Relaxed point defects in Cu2ZnGeS4 (I-42m)

Each is one defect in a periodic cell, named by the atoms that it adds and removes. Nearby atoms may have rearranged, and its site needn't be the most stable one. Unless it was free, the lattice is the bulk crystal's, which may come from another functional.

Cu in place of one Ge atom (Cu13Ge5S24Zn6, charge -3), relaxed in r2SCAN+rVV10:
48
Lattice="2.63 -7.89 -5.2907 2.63 7.89 -5.2907 7.89 -2.63 5.2907" pbc="T T T"
Zn 5.259 -0.008 -10.527
Cu 5.286 -2.636 -7.928
Cu 7.881 -0.035 -7.937
Cu 5.227 2.64 -7.914
S 6.525 -1.277 -6.673
S 3.972 1.278 -6.669
S 3.967 -3.984 -6.639
Zn 7.815 -2.544 -5.384
Zn 2.715 2.566 -5.371
Ge 5.253 -5.247 -5.284
Cu 5.257 0.009 -5.29
Ge 10.485 0.01 -5.272
Ge 5.262 5.23 -5.283
Zn 2.7 -2.548 -5.214
Zn 7.813 2.545 -5.206
S 9.216 -1.29 -3.96
S 3.979 -6.525 -3.918
S 6.555 -3.97 -3.95
S 11.787 -3.985 -3.903
S 3.982 -1.279 -3.916
S 6.537 1.271 -3.909
S 3.983 3.96 -3.947
Cu 5.237 -2.634 -2.661
Cu 7.898 0.024 -2.662
Cu 5.281 2.619 -2.658
Cu 7.89 -5.263 -2.649
Cu 10.509 -2.601 -2.628
Cu 2.633 -0.034 -2.65
Cu 10.518 2.617 -2.644
Cu 7.893 5.249 -2.649
S 6.601 -6.615 -1.359
S 6.635 -1.372 -1.378
S 3.89 1.365 -1.362
S 9.157 -9.175 -1.321
S 3.915 -3.925 -1.325
S 9.163 -3.909 -1.343
S 1.335 -1.359 -1.312
S 9.173 1.352 -1.315
S 6.608 3.913 -1.322
Zn 5.27 -0.005 -0.072
Ge 7.908 -2.616 0.007
Ge 7.902 2.648 -0.004
S 9.173 -6.594 1.311
S 6.619 -3.911 1.332
S 3.939 -1.34 1.312
S 6.605 1.34 1.326
S 9.191 -1.334 1.355
Cu 7.881 -0.014 2.646

Cu in place of one Ge atom (Cu13Ge5S24Zn6, charge -2, atomic moments summing to 0.9 μB), relaxed in r2SCAN+rVV10:
48
Lattice="2.63 -7.89 -5.2907 2.63 7.89 -5.2907 7.89 -2.63 5.2907" pbc="T T T"
Zn 5.262 -0.002 -10.54
Cu 5.298 -2.627 -7.929
Cu 7.895 -0.032 -7.945
Cu 5.22 2.619 -7.93
S 6.515 -1.243 -6.685
S 3.991 1.241 -6.675
S 3.968 -3.98 -6.637
Zn 7.81 -2.536 -5.375
Zn 2.717 2.549 -5.362
Ge 5.254 -5.241 -5.288
Cu 5.266 0.007 -5.264
Ge 10.498 0.014 -5.282
Ge 5.263 5.239 -5.278
Zn 2.679 -2.553 -5.222
Zn 7.833 2.562 -5.218
S 6.549 -3.96 -3.957
S 9.22 -1.285 -3.964
S 3.99 -6.525 -3.927
S 11.787 -3.992 -3.917
S 3.963 -1.278 -3.912
S 6.56 1.272 -3.904
S 3.982 3.956 -3.937
Cu 7.889 -5.255 -2.657
Cu 5.223 -2.638 -2.654
Cu 5.288 2.616 -2.66
Cu 10.51 -2.599 -2.647
Cu 2.617 -0.033 -2.636
Cu 7.915 0.02 -2.649
Cu 10.512 2.617 -2.646
Cu 7.896 5.248 -2.645
S 6.61 -6.611 -1.356
S 6.626 -1.371 -1.375
S 3.886 1.366 -1.361
S 9.159 -9.171 -1.325
S 3.897 -3.929 -1.323
S 9.155 -3.904 -1.345
S 1.33 -1.372 -1.308
S 9.183 1.348 -1.305
S 6.605 3.916 -1.325
Zn 5.265 -0.004 -0.062
Ge 7.9 -2.617 0.004
Ge 7.891 2.638 0.001
S 9.17 -6.6 1.323
S 6.619 -3.908 1.335
S 3.94 -1.344 1.323
S 6.6 1.338 1.33
S 9.188 -1.339 1.351
Cu 7.887 -0.009 2.644

Zn in place of one S atom (Cu12Ge6S23Zn7, charge -2), loosely relaxed in r2SCAN+rVV10:
48
Lattice="2.63 -7.89 -5.2907 2.63 7.89 -5.2907 7.89 -2.63 5.2907" pbc="T T T"
Zn 5.338 0.101 -10.254
Cu 5.205 -2.633 -8.008
Cu 4.808 2.634 -7.73
Cu 8.084 -0.277 -7.592
S 4.029 -3.986 -6.633
S 6.419 -1.294 -6.619
S 3.773 1.176 -6.5
Zn 8.015 -2.525 -5.404
Zn 2.729 -2.654 -5.289
Ge 5.369 -5.302 -5.228
Ge 5.218 0.005 -5.22
S 6.798 -3.869 -4.088
S 9.273 -1.212 -3.953
S 6.566 1.288 -3.958
S 3.967 4.076 -4.007
S 11.697 -3.992 -3.943
S 3.979 -1.299 -3.858
Zn 4.048 -6.465 -3.545
Cu 5.302 -2.782 -2.771
Cu 5.286 2.744 -2.772
Cu 7.93 -5.263 -2.722
Cu 10.393 -2.697 -2.653
Cu 2.59 0.007 -2.593
Cu 7.853 -0.023 -2.609
S 4.252 -4.645 -2.001
S 3.983 1.422 -1.48
S 6.664 3.956 -1.453
S 6.542 -1.425 -1.393
S 9.132 1.363 -1.356
S 9.239 -9.201 -1.257
S 6.745 -6.637 -1.339
S 9.131 -3.967 -1.282
S 1.182 -1.187 -1.289
Ge 2.743 -2.648 -0.301
Zn 5.261 -5.327 -0.094
Zn 5.213 0.048 -0.082
Ge 8.003 -7.873 0.025
Ge 7.843 -2.631 -0.005
Ge 7.844 2.653 -0.033
Zn 10.455 0.08 0.116
S 6.485 -3.875 1.292
S 3.845 -1.181 1.296
S 6.617 1.303 1.296
S 9.164 -6.512 1.402
S 9.106 -1.361 1.363
Cu 5.233 -2.419 2.58
Cu 7.814 -5.139 2.665
Cu 7.874 0.013 2.696

Zn in place of one S atom (Cu12Ge6S23Zn7, charge -4), loosely relaxed in r2SCAN+rVV10:
48
Lattice="2.63 -7.89 -5.2907 2.63 7.89 -5.2907 7.89 -2.63 5.2907" pbc="T T T"
Zn 5.402 -0.138 -10.038
Cu 7.513 -0.48 -8.179
Cu 5.272 -2.623 -8.132
Cu 4.876 2.891 -7.682
S 4.063 -3.919 -6.727
S 3.898 1.194 -6.687
S 6.4 -1.412 -6.532
Zn 2.727 -2.562 -5.389
Zn 7.783 2.653 -5.361
Zn 8.115 -2.482 -5.32
Ge 5.279 0.061 -5.286
Ge 5.248 -5.07 -5.167
S 3.98 3.956 -4.074
S 11.592 -4.186 -4.016
S 6.706 -3.725 -4.012
S 9.394 -1.15 -4.044
S 3.954 -1.174 -3.938
S 6.534 1.335 -3.898
Zn 3.994 -6.316 -3.561
S 8.88 -6.916 -3.301
Cu 10.439 -2.707 -2.783
Cu 5.319 -2.513 -2.693
Cu 7.991 0.023 -2.72
Cu 7.625 -5.21 -2.582
Cu 2.652 0.098 -2.555
Cu 5.243 2.721 -2.638
S 5.763 -6.404 -1.886
S 9.324 1.399 -1.519
S 6.595 4.096 -1.505
S 9.085 -3.916 -1.393
S 3.88 -3.798 -1.435
S 1.307 -1.268 -1.321
S 6.625 -1.236 -1.322
S 3.937 1.47 -1.265
S 9.473 -9.516 -1.158
Ge 7.965 -7.829 -0.561
Ge 2.602 -2.568 -0.084
Zn 10.458 0.038 -0.13
Ge 7.556 2.346 -0.105
Ge 7.896 -2.589 -0.033
Zn 5.295 0.155 0.12
S 9.347 -6.612 1.148
S 6.65 -3.97 1.246
S 3.92 -1.401 1.285
S 9.199 -1.311 1.313
Cu 8.113 -5.281 2.484
Cu 5.452 -2.603 2.609
Cu 7.996 -0.149 2.856

Zn in place of one S atom (Cu12Ge6S23Zn7, charge -1, atomic moments summing to 0.7 μB), loosely relaxed in r2SCAN+rVV10:
48
Lattice="2.63 -7.89 -5.2907 2.63 7.89 -5.2907 7.89 -2.63 5.2907" pbc="T T T"
Zn 5.341 0.073 -10.37
Cu 5.216 -2.627 -8.008
Cu 4.797 2.68 -7.675
Cu 8.083 -0.272 -7.605
S 4.014 -3.965 -6.647
S 6.424 -1.281 -6.623
S 3.778 1.165 -6.516
Zn 7.986 -2.562 -5.389
Zn 7.892 2.555 -5.356
Ge 5.317 -5.303 -5.31
Zn 2.691 -2.634 -5.295
Ge 5.211 0.005 -5.212
S 6.726 -3.937 -4.105
S 3.963 4.066 -4.001
S 11.737 -3.96 -3.935
S 3.969 -1.308 -3.866
S 9.241 -1.232 -3.942
S 6.551 1.283 -3.941
Zn 4.079 -6.441 -3.53
Cu 5.29 -2.784 -2.765
Cu 5.293 2.754 -2.769
Cu 7.917 -5.27 -2.721
Cu 10.385 -2.7 -2.657
Cu 2.604 0.022 -2.595
Cu 7.846 -0.019 -2.595
S 4.256 -4.663 -1.989
S 3.982 1.43 -1.47
S 6.537 -1.432 -1.392
S 9.14 1.373 -1.36
S 6.672 3.961 -1.439
S 9.247 -9.176 -1.26
S 6.744 -6.643 -1.32
S 9.108 -3.961 -1.298
S 1.241 -1.211 -1.295
Ge 2.782 -2.672 -0.263
Zn 5.244 0.062 -0.071
Ge 7.975 -7.895 0.044
Ge 7.835 -2.632 0.003
Ge 7.876 2.673 -0.035
Zn 10.45 0.077 0.106
S 6.491 -3.882 1.308
S 3.872 -1.166 1.303
S 6.641 1.339 1.293
S 9.162 -6.532 1.391
S 9.111 -1.359 1.357
Cu 5.239 -2.423 2.593
Cu 7.835 -5.147 2.666
Cu 7.88 0.022 2.681

Zn in place of one Ge atom (Cu12Ge5S24Zn7, charge -2), loosely relaxed in r2SCAN+rVV10:
48
Lattice="2.63 -7.89 -5.2907 2.63 7.89 -5.2907 7.89 -2.63 5.2907" pbc="T T T"
Zn 5.263 -0.004 -10.545
Cu 5.269 -2.642 -7.932
Cu 7.894 -0.023 -7.946
Cu 5.247 2.641 -7.929
S 6.549 -1.297 -6.678
S 3.947 1.305 -6.676
S 3.965 -3.991 -6.639
Zn 7.837 -2.576 -5.36
Ge 5.254 -5.249 -5.286
Zn 5.247 0.008 -5.281
Ge 10.493 0.006 -5.28
Zn 2.689 2.596 -5.338
Ge 5.264 5.242 -5.28
Zn 2.652 -2.587 -5.245
Zn 7.851 2.588 -5.239
S 9.223 -1.288 -3.961
S 3.986 -6.53 -3.928
S 6.554 -3.979 -3.95
S 11.794 -3.984 -3.916
S 3.94 -1.317 -3.908
S 6.577 1.306 -3.902
S 3.987 3.968 -3.941
Cu 7.892 -5.267 -2.65
Cu 5.251 -2.642 -2.654
Cu 10.507 -2.618 -2.644
Cu 2.619 -0.021 -2.641
Cu 7.909 0.011 -2.644
Cu 5.274 2.626 -2.643
Cu 10.518 2.621 -2.642
Cu 7.892 5.253 -2.647
S 6.609 -6.616 -1.356
S 9.155 -3.905 -1.35
S 6.631 -1.371 -1.372
S 3.887 1.364 -1.36
S 9.157 -9.172 -1.326
S 3.91 -3.916 -1.33
S 1.339 -1.363 -1.316
S 9.173 1.358 -1.317
S 6.616 3.912 -1.326
Zn 5.268 -0.002 -0.06
Ge 7.902 -2.619 0.005
Ge 7.898 2.643 0.003
S 9.161 -6.606 1.327
S 6.623 -3.903 1.341
S 3.94 -1.342 1.319
S 6.606 1.342 1.329
S 9.18 -1.337 1.352
Cu 7.877 -0.014 2.645

Zn in place of one Ge atom (Cu12Ge5S24Zn7, charge -1, atomic moments summing to 0.9 μB), loosely relaxed in r2SCAN+rVV10:
48
Lattice="2.63 -7.89 -5.2907 2.63 7.89 -5.2907 7.89 -2.63 5.2907" pbc="T T T"
Zn 5.266 0.004 -10.551
Cu 5.29 -2.633 -7.939
Cu 7.89 -0.026 -7.944
Cu 5.247 2.632 -7.941
S 6.551 -1.294 -6.67
S 3.949 1.308 -6.678
S 3.972 -3.987 -6.642
Ge 5.254 -5.244 -5.283
Zn 2.645 -2.592 -5.252
Zn 7.833 -2.588 -5.349
Zn 5.236 0.005 -5.273
Ge 10.503 0.011 -5.285
Zn 2.671 2.586 -5.338
Ge 5.272 5.25 -5.281
Zn 7.867 2.593 -5.243
S 9.217 -1.286 -3.957
S 3.992 -6.53 -3.927
S 6.545 -3.971 -3.943
S 11.795 -3.991 -3.92
S 3.934 -1.32 -3.912
S 6.574 1.311 -3.903
S 3.983 3.958 -3.943
Cu 7.89 -5.26 -2.653
Cu 10.52 -2.608 -2.659
Cu 7.909 0.021 -2.659
Cu 5.278 2.636 -2.654
Cu 5.24 -2.635 -2.649
Cu 2.622 -0.023 -2.635
Cu 10.518 2.621 -2.65
S 6.609 -6.619 -1.355
S 9.157 -3.899 -1.355
S 6.633 -1.37 -1.371
S 3.889 1.365 -1.353
S 9.157 -9.172 -1.326
S 3.902 -3.926 -1.324
S 1.335 -1.372 -1.312
S 9.172 1.363 -1.32
S 6.621 3.911 -1.325
Zn 5.267 -0.009 -0.052
Ge 7.903 -2.623 0.005
Ge 7.886 2.628 0.01
S 9.163 -6.607 1.33
S 6.622 -3.9 1.344
S 3.937 -1.341 1.329
S 6.598 1.333 1.34
S 9.184 -1.346 1.353
Cu 5.262 -2.635 2.643
Cu 7.887 -0.015 2.645

Ge in place of one S atom (Cu12Ge7S23Zn6, charge -2), relaxed in r2SCAN+rVV10:
48
Lattice="2.63 -7.89 -5.2907 2.63 7.89 -5.2907 7.89 -2.63 5.2907" pbc="T T T"
Cu 5.266 -2.606 -7.975
Cu 7.988 -0.139 -7.916
Cu 5.126 2.702 -7.898
S 4.013 -3.953 -6.669
S 6.542 -1.314 -6.611
S 3.923 1.27 -6.595
Zn 2.688 -7.825 -5.272
Zn 2.683 -2.642 -5.325
Zn 7.92 -2.624 -5.265
Ge 5.268 -0.002 -5.304
Ge 5.151 -5.344 -5.166
Zn 2.62 2.646 -5.249
S 6.592 -3.95 -3.974
S 11.784 -3.987 -3.99
S 9.286 -1.246 -3.965
S 6.567 1.297 -3.987
S 4.002 4.015 -3.968
S 3.995 -1.267 -3.944
Ge 3.909 -6.624 -3.673
Cu 7.872 -5.267 -2.651
Cu 5.269 -2.66 -2.668
Cu 10.52 -2.649 -2.67
Cu 7.887 -0.009 -2.674
Cu 5.269 2.636 -2.696
Cu 2.649 0.015 -2.631
Cu 10.445 2.641 -2.625
Cu 7.941 5.182 -2.638
S 9.157 -9.178 -1.378
S 6.617 -6.673 -1.388
S 3.85 -3.899 -1.395
S 9.164 -3.912 -1.357
S 1.331 -1.356 -1.397
S 6.6 -1.351 -1.359
S 3.917 1.407 -1.375
S 6.613 3.892 -1.357
S 9.136 1.338 -1.332
Zn 5.246 -5.274 -0.135
Ge 7.965 -7.837 -0.01
Ge 2.659 -2.562 -0.024
Ge 7.893 -2.62 -0.021
Zn 5.198 0.037 -0.039
Ge 7.858 2.62 0.023
S 6.596 -3.942 1.263
S 6.586 1.325 1.339
S 9.169 -6.507 1.37
S 4.011 -1.388 1.368
S 9.147 -1.352 1.367
Cu 7.89 0.021 2.671

Ge in place of one S atom (Cu12Ge7S23Zn6, charge -1, atomic moments summing to 0.7 μB), relaxed in r2SCAN+rVV10:
48
Lattice="2.63 -7.89 -5.2907 2.63 7.89 -5.2907 7.89 -2.63 5.2907" pbc="T T T"
Cu 5.246 -2.617 -7.989
Cu 7.977 -0.125 -7.801
Cu 5.14 2.695 -7.786
S 4.013 -3.972 -6.674
S 6.504 -1.324 -6.603
S 3.913 1.242 -6.595
Zn 2.672 -7.839 -5.295
Zn 2.687 -2.643 -5.334
Zn 7.93 -2.628 -5.28
Ge 5.258 0 -5.281
Ge 5.193 -5.314 -5.217
S 11.78 -3.991 -4.006
S 6.595 -3.947 -3.984
S 9.279 -1.257 -3.957
S 6.564 1.294 -3.974
S 3.992 4.007 -3.966
S 3.987 -1.28 -3.939
Ge 3.903 -6.625 -3.711
Cu 7.881 -5.258 -2.67
Cu 5.276 -2.664 -2.678
Cu 10.512 -2.672 -2.676
Cu 7.889 -0.009 -2.668
Cu 5.27 2.642 -2.691
Cu 10.505 2.606 -2.681
Cu 2.645 0.01 -2.637
S 9.145 -9.178 -1.39
S 1.329 -1.365 -1.406
S 6.611 -1.368 -1.365
S 3.915 1.401 -1.384
S 9.148 1.351 -1.359
S 6.617 3.904 -1.376
S 6.653 -6.627 -1.337
S 3.889 -3.867 -1.338
S 9.161 -3.92 -1.345
Zn 5.262 -5.255 -0.064
Zn 5.24 0.04 -0.069
Ge 7.951 -7.883 -0.006
Ge 2.614 -2.567 -0.019
Ge 7.897 -2.622 -0.008
Zn 10.492 0.026 0.023
Ge 7.863 2.623 -0.006
S 6.606 -3.917 1.32
S 3.929 -1.312 1.335
S 6.592 1.332 1.325
S 9.221 -6.593 1.353
S 9.16 -1.347 1.361
Cu 5.252 -2.638 2.603
Cu 7.882 0.018 2.658

Ge in place of one Cu atom (Cu11Ge7S24Zn6, charge +3), loosely relaxed in r2SCAN+rVV10:
48
Lattice="2.63 -7.89 -5.2907 2.63 7.89 -5.2907 7.89 -2.63 5.2907" pbc="T T T"
Cu 5.251 -2.654 -7.932
Cu 7.901 -0.017 -7.903
Ge 5.257 2.63 -7.925
S 3.958 -4.003 -6.656
S 3.959 1.264 -6.668
S 6.537 -1.305 -6.643
Ge 5.32 -5.16 -5.331
Zn 7.911 -2.659 -5.297
Zn 2.72 -2.556 -5.347
Ge 10.476 -0.111 -5.337
Zn 7.985 2.561 -5.253
Ge 5.367 -0.034 -5.243
Ge 5.158 5.32 -5.216
S 3.981 -6.555 -3.911
S 6.565 -3.973 -3.912
S 11.788 -4.007 -3.928
S 9.211 -1.28 -3.922
S 3.994 -1.234 -3.943
S 6.552 1.316 -3.926
S 3.969 3.948 -3.927
Cu 7.932 -5.258 -2.658
Cu 5.253 -2.634 -2.671
Cu 10.498 -2.639 -2.668
Cu 2.635 0.017 -2.651
Cu 7.857 -0.007 -2.626
Cu 5.245 2.609 -2.609
Cu 7.899 5.243 -2.647
S 9.187 -9.178 -1.374
S 6.669 -6.625 -1.361
S 3.917 -3.889 -1.361
S 6.584 -1.374 -1.351
S 1.357 -1.327 -1.362
S 9.127 1.375 -1.372
S 6.607 3.904 -1.359
S 9.172 -3.907 -1.343
S 3.874 1.35 -1.323
Ge 7.893 -2.615 -0.01
Zn 5.263 0.007 0.005
Zn 10.415 0.093 0.024
Ge 7.857 2.633 -0.002
Zn 10.423 5.18 -0.042
S 6.629 -3.909 1.34
S 9.187 -1.356 1.334
S 6.614 1.337 1.34
S 9.183 -6.591 1.367
S 3.914 -1.363 1.352
Cu 7.894 -0.019 2.606
Cu 7.897 -5.251 2.658

Ge in place of one Cu atom (Cu11Ge7S24Zn6, charge +2, atomic moments summing to 0.8 μB), relaxed in r2SCAN+rVV10:
48
Lattice="2.63 -7.89 -5.2907 2.63 7.89 -5.2907 7.89 -2.63 5.2907" pbc="T T T"
Cu 5.257 -2.636 -7.939
Cu 7.88 -0.018 -7.906
Ge 5.242 2.623 -7.926
S 3.978 -4.003 -6.671
S 6.524 -1.291 -6.632
S 3.874 1.18 -6.543
Ge 5.325 -5.206 -5.357
Zn 2.696 -2.574 -5.372
Ge 10.468 -0.051 -5.352
Zn 7.904 -2.64 -5.291
Ge 5.316 -0.043 -5.226
Zn 7.966 2.582 -5.225
Ge 5.208 5.322 -5.222
S 4.055 -6.613 -4.03
S 6.557 -3.986 -3.94
S 11.801 -3.989 -3.942
S 3.986 -1.293 -3.927
S 9.232 -1.265 -3.94
S 6.553 1.286 -3.921
S 3.987 3.975 -3.924
Cu 7.905 -5.269 -2.663
Cu 5.28 -2.646 -2.662
Cu 10.493 -2.646 -2.683
Cu 2.644 -0.004 -2.648
Cu 7.886 -0.007 -2.627
Cu 5.273 2.627 -2.638
Cu 10.504 2.635 -2.619
Cu 7.891 5.255 -2.642
S 9.167 -9.16 -1.37
S 6.613 -6.607 -1.372
S 9.151 -3.91 -1.364
S 1.363 -1.355 -1.366
S 6.61 -1.363 -1.35
S 3.918 1.346 -1.367
S 6.61 3.912 -1.353
S 3.988 -3.831 -1.256
S 9.147 1.356 -1.339
Zn 10.451 5.201 -0.063
Ge 7.892 -2.624 -0.003
Zn 5.269 0.003 -0.001
Ge 7.869 2.641 -0.001
Zn 10.435 0.058 0.074
S 9.097 -6.517 1.261
S 6.615 1.348 1.339
S 6.624 -3.895 1.362
S 9.165 -1.372 1.37
S 3.919 -1.34 1.368
Cu 7.882 -0.007 2.618

Ge in place of one Zn atom (Cu12Ge7S24Zn5, charge +2), relaxed in r2SCAN+rVV10:
48
Lattice="2.63 -7.89 -5.2907 2.63 7.89 -5.2907 7.89 -2.63 5.2907" pbc="T T T"
Cu 5.256 -2.617 -7.935
Cu 7.859 -0.021 -7.928
Cu 5.259 2.612 -7.933
S 3.959 -3.98 -6.662
S 6.511 -1.275 -6.61
S 3.981 1.276 -6.625
Ge 5.294 -5.216 -5.354
Ge 2.638 -7.884 -5.289
Zn 7.873 -2.628 -5.287
Ge 5.25 0.015 -5.261
Ge 10.475 0.037 -5.236
Ge 5.285 5.23 -5.223
S 3.963 -6.558 -3.944
S 6.524 -3.997 -3.932
S 11.836 -3.942 -3.94
S 3.974 -1.284 -3.931
S 9.241 -1.294 -3.932
S 6.552 1.287 -3.937
S 3.965 3.977 -3.925
Cu 7.89 -5.263 -2.657
Cu 7.895 -0.006 -2.652
Cu 5.253 2.616 -2.652
Cu 5.264 -2.631 -2.648
Cu 10.536 -2.628 -2.642
Cu 2.617 -0.01 -2.643
S 6.618 -6.629 -1.369
S 3.881 -3.886 -1.361
S 9.157 -3.902 -1.369
S 6.614 -1.355 -1.36
S 3.905 1.337 -1.353
S 9.173 1.355 -1.362
S 6.602 3.909 -1.357
S 9.191 -9.192 -1.341
S 1.32 -1.329 -1.342
Ge 7.865 2.606 -0.058
Zn 5.246 -5.258 -0.012
Zn 10.514 -5.227 -0.013
Ge 7.891 -2.621 -0.018
Zn 5.283 -0.005 -0.004
Zn 10.51 -0.006 0.001
S 6.614 -3.91 1.324
S 9.172 -1.358 1.34
S 9.188 -6.601 1.354
S 3.921 -1.338 1.372
S 6.63 1.364 1.354
Cu 7.89 -5.248 2.632
Cu 5.28 -2.639 2.648
Cu 7.886 -0.025 2.629

Zn in place of one Cu atom (Cu31Ge16S64Zn17, charge +1), relaxed in r2SCAN+rVV10:
128
Lattice="10.52 10.52 0 -10.52 10.52 0 0 10.52 10.5813" pbc="T T T"
Ge -2.627 7.893 0.005
Zn -5.253 10.521 0.003
Zn 0.004 10.522 0.004
Ge 2.631 13.147 0.005
Ge -2.628 13.151 0.006
Zn -0.002 15.778 0.003
Zn 5.255 15.779 0.002
Ge 2.631 18.405 0.005
S -1.37 3.944 1.319
S -3.909 6.613 1.346
S 1.355 6.625 1.347
S -6.612 9.174 1.346
S -1.352 9.173 1.348
S -9.147 11.841 1.317
S -3.907 11.874 1.347
S 1.351 11.876 1.349
S -1.352 14.431 1.349
S 3.907 14.433 1.347
S 1.352 17.134 1.348
S 3.907 9.171 1.353
S 6.599 11.874 1.351
S -6.602 14.433 1.35
S -3.908 17.136 1.354
S -1.356 19.679 1.351
Cu 2.647 5.269 2.627
Cu -5.257 7.889 2.643
Cu 0.004 7.898 2.645
Cu -2.624 10.52 2.644
Cu 2.631 10.52 2.644
Cu 7.876 10.51 2.627
Cu -5.248 13.148 2.647
Cu 0.002 13.148 2.645
Cu 5.251 13.149 2.647
Zn -10.516 13.152 2.647
Cu -2.624 15.777 2.645
Cu 2.632 15.776 2.644
Cu -5.258 18.409 2.649
Cu 0.002 18.397 2.647
Cu 7.884 15.793 2.663
Cu 2.644 21.023 2.664
S -1.274 6.55 3.942
S -3.979 9.248 3.937
S 1.281 9.25 3.945
S -6.523 11.797 3.944
S -1.275 11.803 3.942
S 3.985 11.799 3.943
S -3.977 14.508 3.941
S 1.281 14.505 3.941
S 6.529 14.51 3.944
S -6.535 17.061 3.947
S -1.274 17.058 3.947
S 3.986 17.061 3.937
S -3.977 19.766 3.945
S 1.282 19.757 3.94
S -9.208 14.529 3.976
S -1.308 22.303 3.974
Zn -2.64 7.902 5.293
Zn 2.629 7.897 5.286
Ge -0.005 10.52 5.287
Ge 5.255 10.517 5.289
Zn -2.629 13.148 5.287
Zn 2.628 13.152 5.285
Zn 7.841 13.18 5.323
Ge -5.251 15.779 5.29
Ge 0.005 15.775 5.289
Ge 5.25 15.79 5.297
Ge 10.483 15.803 5.321
Zn -2.627 18.404 5.287
Zn 2.642 18.399 5.294
Ge 0.038 21.017 5.315
Ge 5.27 21.029 5.298
Zn 2.679 23.641 5.323
S -1.275 9.24 6.637
S -3.981 11.801 6.638
S 1.279 11.799 6.63
S -6.536 14.512 6.646
S -1.28 14.505 6.633
S 3.98 14.504 6.636
S -9.241 17.052 6.637
S -3.983 17.064 6.637
S 1.274 17.065 6.635
S 6.539 17.062 6.637
S -6.538 19.763 6.639
S -1.281 19.778 6.635
S 3.978 19.764 6.639
S -3.986 22.313 6.645
S 1.28 22.329 6.65
S -1.285 25.018 6.653
Cu -2.628 10.511 7.93
Cu 2.631 10.517 7.928
Cu -5.25 13.149 7.938
Cu 0.004 13.147 7.919
Cu -2.628 15.778 7.928
Cu 2.632 15.785 7.928
Cu -10.515 18.404 7.936
Cu -5.256 18.408 7.936
Cu 0.002 18.415 7.93
Cu 5.264 18.408 7.935
Cu -2.628 21.038 7.946
Cu 2.638 21.038 7.945
Cu -5.262 23.665 7.937
Cu -2.638 26.299 7.946
Cu 2.632 26.299 7.946
Cu 0.003 23.668 7.952
S -1.341 11.873 9.223
S -3.892 14.432 9.237
S 1.351 14.433 9.222
S -6.608 17.14 9.235
S -1.353 17.14 9.226
S 3.911 17.135 9.234
S -9.158 19.689 9.23
S -3.905 19.689 9.237
S 1.356 19.691 9.236
S 6.616 19.692 9.236
S -6.621 22.395 9.236
S -1.351 22.395 9.241
S 3.915 22.401 9.236
S -3.909 24.946 9.239
S 1.358 24.951 9.241
S -1.35 27.656 9.236
Zn 0.031 15.827 10.549
Ge 2.655 13.186 10.559
Zn 5.272 15.793 10.578
Ge 2.641 18.418 10.578
Ge 7.882 18.402 10.579
Zn 5.248 21.028 10.577
Zn 10.489 20.991 10.553
Ge 7.868 23.632 10.559
